Relaxed structures from a DFT study of these cases:
- PH3 adsorbed on amorphous Al2O3 with 7.2 OH per nm²
- the reaction PH3 → PH2* + H* (with the H going to the surface's O) on amorphous Al2O3 with 7.2 OH per nm²
- the reaction O-H* + PH3 → O-PH2* + H2 on amorphous Al2O3 with 7.2 OH per nm²
- the reaction PH3 → PH2* + H* on amorphous Al2O3 with 7.2 OH per nm²

They can include metastable forms and reference structures, such as a clean host or a free molecule. Learned potentials proposed many of the starting structures, and made any amorphous part.

A slab (Al36H15O61P), relaxed in r2SCAN+rVV10 with the first 52 atoms held:
113
Lattice="10.3634 0 0 -0.0736 10.699 0 0 0 27.5" pbc="T T F"
H 0.559 4.656 6
H 9.607 0.713 6.198
H 5.632 10.403 6.731
O 0.467 5.129 6.828
O 9.748 10.666 6.761
H 9.216 6.821 7.071
O 5.081 10.394 7.52
H 5.85 3.325 7.611
H 1.074 0.032 7.696
O 8.667 6.339 7.703
O 9.895 2.857 7.856
O 7.309 9.059 7.923
O 7.394 1.112 8.008
O 5.21 2.731 8.013
O 2.407 3.369 8.13
Al 9.449 4.684 8.081
Al 1.776 5.05 8.104
O 2.843 6.349 8.106
Al 8.641 10.293 8.097
O 1.708 0.529 8.281
Al 1.059 2.227 8.485
Al 5.694 1.061 8.626
O 7.882 4.029 8.639
O 9.609 8.793 8.656
Al 8.473 2.212 8.85
Al 5.698 9.097 8.78
Al 8.071 7.672 8.858
O 3.776 9.044 9.201
Al 3.864 3.176 9.336
O 0.419 4.942 9.326
O 9.387 0.712 9.424
Al 3.141 7.388 9.432
O 4.031 1.361 9.509
O 6.329 7.542 9.528
Al 2.936 10.63 9.5
O 5.972 10.427 9.972
Al 6.879 4.149 10.114
O 0.801 2.328 10.245
O 5.134 4.168 10.174
Al 10.305 8.272 10.16
O 1.593 7.613 10.329
O 9.011 7.104 10.36
O 7.605 2.534 10.503
O 2.728 4.054 10.619
Al 0.226 0.58 10.739
O 4.096 6.629 10.674
Al 0.954 4.024 10.782
O 1.936 10.629 10.955
O 7.274 5.504 11.122
Al 5.875 6.843 11.183
O 9.971 9.604 11.252
Al 4.009 4.947 11.604
Al 5.877 10.12 11.64
Al 8.894 5.93 11.708
O 10.072 4.557 11.96
Al 8.002 1.815 12.094
Al 1.989 7.276 12.081
O 9.725 1.32 12.19
O 6.362 8.451 12.193
O 4.378 10.547 12.494
O 6.868 0.551 12.585
O 2.479 5.652 12.57
O 5.235 5.973 12.621
O 0.279 7.431 12.67
Al 2.546 10.4 12.687
O 4.486 3.604 12.813
Al 10.099 9.137 12.901
O 2.744 8.532 13.068
O 7.6 3.112 13.187
O 2.292 1.451 13.286
O 8.627 5.922 13.52
O 0.887 10.244 13.523
Al 0.371 1.229 13.698
Al 3.5 2.549 13.799
Al 6.006 3.345 13.811
Al 9.712 4.36 13.837
Al 7.067 8.513 13.871
O 8.814 8.61 13.946
Al 5.352 0.235 14.034
Al 2.262 5.401 14.303
Al 5.141 6.156 14.325
O 0.207 2.885 14.359
O 5.054 1.913 14.499
Al 9.952 7.055 14.466
O 0.564 5.533 14.557
O 2.585 3.718 14.812
O 6.497 7.152 14.803
O 6.603 9.984 14.795
O 9.381 0.836 14.889
H 1.635 3.345 14.871
O 6.038 4.727 14.936
O 3.497 6.562 14.886
Al 2.845 8.356 14.94
O 3.863 10.02 14.892
Al 7.654 5.635 15.11
O 0.981 8.066 15.179
O 8.654 4.158 15.372
Al 9.222 2.503 15.727
Al 8.019 10.649 15.678
O 8.855 6.765 15.945
H 3.86 10.116 15.862
H 0.808 8.442 16.051
O 7.624 1.601 16.307
H 8.572 7.609 16.359
H 1.688 0.953 16.472
O 3.037 8.641 16.684
O 8.451 9.421 16.823
H 7.037 1.86 17.017
O 10.249 2.375 17.144
H 2.959 7.93 17.318
H 9.14 9.689 17.445
P 0.719 1.062 17.541
H 1.701 1.616 18.418

A slab (Al36H14O61), relaxed in r2SCAN+rVV10 with the first 52 atoms held:
111
Lattice="10.3634 0 0 -0.0736 10.699 0 0 0 27.5" pbc="T T F"
H 0.559 4.656 6
H 9.607 0.713 6.198
H 5.632 10.403 6.731
O 0.467 5.129 6.828
O 9.748 10.666 6.761
H 9.216 6.821 7.071
O 5.081 10.394 7.52
H 5.85 3.325 7.611
H 1.074 0.032 7.696
O 8.667 6.339 7.703
O 9.895 2.857 7.856
O 7.309 9.059 7.923
O 7.394 1.112 8.008
O 5.21 2.731 8.013
O 2.407 3.369 8.13
Al 9.449 4.684 8.081
Al 1.776 5.05 8.104
O 2.843 6.349 8.106
Al 8.641 10.293 8.097
O 1.708 0.529 8.281
Al 1.059 2.227 8.485
Al 5.694 1.061 8.626
O 7.882 4.029 8.639
O 9.609 8.793 8.656
Al 8.473 2.212 8.85
Al 5.698 9.097 8.78
Al 8.071 7.672 8.858
O 3.776 9.044 9.201
Al 3.864 3.176 9.336
O 0.419 4.942 9.326
O 9.387 0.712 9.424
Al 3.141 7.388 9.432
O 4.031 1.361 9.509
O 6.329 7.542 9.528
Al 2.936 10.63 9.5
O 5.972 10.427 9.972
Al 6.879 4.149 10.114
O 0.801 2.328 10.245
O 5.134 4.168 10.174
Al 10.305 8.272 10.16
O 1.593 7.613 10.329
O 9.011 7.104 10.36
O 7.605 2.534 10.503
O 2.728 4.054 10.619
Al 0.226 0.58 10.739
O 4.096 6.629 10.674
Al 0.954 4.024 10.782
O 1.936 10.629 10.955
O 7.274 5.504 11.122
Al 5.875 6.843 11.183
O 9.971 9.604 11.252
Al 4.009 4.947 11.604
Al 5.886 10.123 11.642
Al 8.892 5.933 11.7
O 10.055 4.546 11.953
Al 8.014 1.818 12.089
Al 1.988 7.268 12.083
O 9.744 1.33 12.21
O 6.37 8.449 12.192
O 4.387 10.534 12.503
O 6.89 0.552 12.576
O 2.476 5.65 12.569
O 5.234 5.971 12.621
O 0.266 7.422 12.663
Al 2.55 10.396 12.688
O 4.511 3.569 12.771
Al 10.093 9.124 12.897
O 2.733 8.534 13.064
O 7.628 3.123 13.179
O 2.307 1.427 13.323
O 8.613 5.927 13.51
O 0.876 10.226 13.533
Al 0.396 1.206 13.71
Al 3.491 2.587 13.832
Al 6.01 3.333 13.783
Al 9.675 4.361 13.809
Al 7.061 8.506 13.871
Al 5.341 0.232 14.047
O 8.812 8.618 13.961
O 0.303 2.915 14.342
Al 2.267 5.354 14.312
Al 5.128 6.14 14.325
O 5.068 1.911 14.498
O 0.548 5.512 14.534
Al 9.957 7.039 14.459
H 1.248 3.25 14.658
O 2.62 3.737 14.8
O 6.489 7.144 14.805
O 6.618 9.991 14.787
O 9.395 0.922 14.92
O 6.045 4.715 14.918
O 3.491 6.566 14.879
Al 2.845 8.334 14.934
O 3.884 9.984 14.911
Al 7.641 5.627 15.093
O 0.98 8.044 15.173
O 8.654 4.135 15.34
Al 8.043 10.652 15.652
Al 9.168 2.511 15.862
O 8.854 6.738 15.942
H 3.891 10.054 15.883
H 0.835 8.366 16.072
H 8.571 7.584 16.347
O 7.608 1.559 16.362
O 3 8.608 16.693
O 8.488 9.418 16.79
H 7.005 1.769 17.074
O 10.115 2.466 17.29
H 3.029 7.859 17.287
H 0.319 3.195 17.534
H 8.981 9.671 17.572

A slab (Al36H17O61P), relaxed in r2SCAN+rVV10 with the first 52 atoms held:
115
Lattice="10.3634 0 0 -0.0736 10.699 0 0 0 27.5" pbc="T T F"
H 0.559 4.656 6
H 9.607 0.713 6.198
H 5.632 10.403 6.731
O 0.467 5.129 6.828
O 9.748 10.666 6.761
H 9.216 6.821 7.071
O 5.081 10.394 7.52
H 5.85 3.325 7.611
H 1.074 0.032 7.696
O 8.667 6.339 7.703
O 9.895 2.857 7.856
O 7.309 9.059 7.923
O 7.394 1.112 8.008
O 5.21 2.731 8.013
O 2.407 3.369 8.13
Al 9.449 4.684 8.081
Al 1.776 5.05 8.104
O 2.843 6.349 8.106
Al 8.641 10.293 8.097
O 1.708 0.529 8.281
Al 1.059 2.227 8.485
Al 5.694 1.061 8.626
O 7.882 4.029 8.639
O 9.609 8.793 8.656
Al 8.473 2.212 8.85
Al 5.698 9.097 8.78
Al 8.071 7.672 8.858
O 3.776 9.044 9.201
Al 3.864 3.176 9.336
O 0.419 4.942 9.326
O 9.387 0.712 9.424
Al 3.141 7.388 9.432
O 4.031 1.361 9.509
O 6.329 7.542 9.528
Al 2.936 10.63 9.5
O 5.972 10.427 9.972
Al 6.879 4.149 10.114
O 0.801 2.328 10.245
O 5.134 4.168 10.174
Al 10.305 8.272 10.16
O 1.593 7.613 10.329
O 9.011 7.104 10.36
O 7.605 2.534 10.503
O 2.728 4.054 10.619
Al 0.226 0.58 10.739
O 4.096 6.629 10.674
Al 0.954 4.024 10.782
O 1.936 10.629 10.955
O 7.274 5.504 11.122
Al 5.875 6.843 11.183
O 9.971 9.604 11.252
Al 4.009 4.947 11.604
Al 8.881 5.935 11.699
Al 5.972 10.143 11.672
O 10.028 4.541 11.941
Al 8.1 1.836 12.061
Al 1.98 7.279 12.087
O 9.814 1.353 12.198
O 6.379 8.408 12.165
O 4.433 10.516 12.528
O 7.109 0.493 12.556
O 2.446 5.649 12.553
O 5.229 5.966 12.628
O 4.557 3.533 12.737
O 0.261 7.501 12.718
Al 2.561 10.374 12.671
Al 10.05 9.184 12.917
O 2.772 8.519 13.057
O 7.73 3.138 13.195
O 2.337 1.428 13.294
O 8.651 6.043 13.492
O 0.911 10.22 13.51
Al 0.479 1.224 13.68
Al 3.512 2.595 13.809
Al 6.055 3.286 13.761
Al 9.508 4.364 13.813
Al 6.985 8.352 13.85
O 8.687 8.916 14.023
Al 5.139 0.138 14.163
O 0.238 2.919 14.337
Al 2.257 5.318 14.293
Al 5.146 6.051 14.343
Al 9.997 6.95 14.417
O 5.068 1.861 14.482
O 0.536 5.443 14.54
H 1.142 3.275 14.667
O 6.418 9.843 14.714
O 2.633 3.718 14.776
O 9.505 0.852 14.861
O 5.977 4.598 14.928
O 3.492 6.523 14.856
O 6.492 7.054 14.895
Al 2.827 8.27 14.92
O 3.656 10.03 14.967
Al 8.021 10.556 15.104
O 0.976 8.016 15.169
O 8.625 4.121 15.422
Al 7.436 5.496 15.703
Al 9.104 2.418 15.783
O 7.506 1.429 15.924
H 3.618 10.056 15.944
O 8.993 6.809 16.023
H 0.957 8.062 16.142
H 6.668 1.673 16.32
H 8.608 8.605 16.516
O 2.993 8.487 16.693
O 8.429 9.562 16.67
H 7.004 5.549 17.239
H 3.302 7.766 17.239
H 9.131 9.933 17.222
O 9.95 2.186 17.263
H 10.268 5.214 17.282
P 9.866 6.57 17.43
H 10.044 2.876 17.916
H 8.792 6.245 18.299
